Relaxed structures: P42/mnm MoO2(100) on P63mc ZnS(10-10) [4H polytype]

7 cells of MoO2(100) on 2 of ZnS(10-10), with [012] along [1-210]; the film is strained by +4.7% and −3.2% in the plane and −0.5% along its normal. The learned potential PET-MAD placed the film on the substrate, for up to three pairs of terminations. DFT then relaxed up to 6 Å on each side of the interface, with the rest of the substrate held and the rest of the film rigid, and the same atoms of each slab alone.

The strained slab of P42/mnm MoO2(100) alone (35 Mo and 70 O atoms), relaxed in r2SCAN+rVV10:
105
Lattice="7.5918 0 0 0 12.425 0 0 0 25.6" pbc="T T F"
O 7.297 11.477 6.65
O 3.962 2.549 6.661
O 6.23 4.44 6.708
O 2.969 7.908 6.665
O 4.948 9.768 6.727
O 0.231 6.723 7.125
O 1.282 1.438 7.168
Mo 1.933 7.047 7.888
Mo 2.966 1.765 7.985
Mo 5.2 3.333 8.019
Mo 6.241 10.435 7.998
Mo 0.665 12.253 7.999
Mo 7.175 5.185 8.094
Mo 4.082 8.738 8.105
O 1.54 5.208 8.7
O 2.617 12.357 8.717
O 3.762 6.936 8.827
O 0.465 10.43 8.838
O 4.808 1.614 8.87
O 6.995 3.366 8.892
O 5.918 8.716 8.891
O 4.261 4.322 9.293
O 5.325 11.419 9.267
O 7.407 0.735 9.422
O 2.1 2.643 9.43
O 1.088 7.829 9.384
O 3.117 9.748 9.372
O 6.332 6.126 9.468
Mo 5.594 0.646 10.424
Mo 0.269 2.454 10.445
Mo 2.549 4.369 10.393
Mo 4.469 5.964 10.428
Mo 6.936 7.882 10.439
Mo 1.25 9.509 10.43
Mo 3.637 11.476 10.386
O 1.764 11.28 11.328
O 3.86 0.694 11.444
O 6.089 2.417 11.405
O 0.662 4.197 11.362
O 2.773 6.038 11.434
O 5.03 7.716 11.361
O 7.143 9.555 11.454
O 1.193 1.538 11.832
O 3.373 3.348 11.832
O 5.498 5.084 11.833
O 4.457 10.429 11.798
O 6.601 12.191 11.842
O 0.129 6.87 11.855
O 2.263 8.656 11.854
Mo 2.965 1.619 12.855
Mo 5.134 3.394 12.855
Mo 7.303 5.169 12.855
Mo 1.88 6.944 12.855
Mo 4.049 8.719 12.855
Mo 6.218 10.494 12.855
Mo 0.796 12.269 12.855
O 4.732 1.712 13.908
O 6.901 3.487 13.908
O 1.478 5.262 13.908
O 3.647 7.037 13.908
O 5.816 8.812 13.908
O 0.394 10.587 13.908
O 2.563 12.362 13.908
O 7.438 0.81 14.295
O 2.016 2.585 14.295
O 4.185 4.36 14.295
O 6.354 6.135 14.295
O 0.931 7.91 14.295
O 3.1 9.685 14.295
O 5.269 11.46 14.295
Mo 5.66 0.736 15.264
Mo 0.238 2.511 15.264
Mo 2.407 4.286 15.264
Mo 4.576 6.061 15.264
Mo 6.745 7.836 15.264
Mo 1.322 9.611 15.264
Mo 3.491 11.386 15.264
O 3.9 0.645 16.384
O 6.069 2.42 16.384
O 0.646 4.195 16.384
O 2.815 5.97 16.384
O 4.985 7.745 16.384
O 7.154 9.52 16.384
O 1.731 11.295 16.384
O 1.147 1.606 16.845
O 3.316 3.381 16.845
O 5.486 5.156 16.845
O 0.063 6.931 16.845
O 2.232 8.706 16.845
O 4.401 10.481 16.845
O 6.57 12.256 16.845
Mo 2.985 1.613 17.672
Mo 5.154 3.388 17.672
Mo 7.323 5.163 17.672
Mo 1.9 6.938 17.672
Mo 4.069 8.713 17.672
Mo 6.238 10.488 17.672
Mo 0.816 12.263 17.672
O 2.038 0.548 18.959
O 4.207 2.324 18.959
O 6.376 4.098 18.959
O 0.954 5.873 18.959
O 3.123 7.649 18.959
O 5.292 9.424 18.959
O 7.461 11.198 18.959
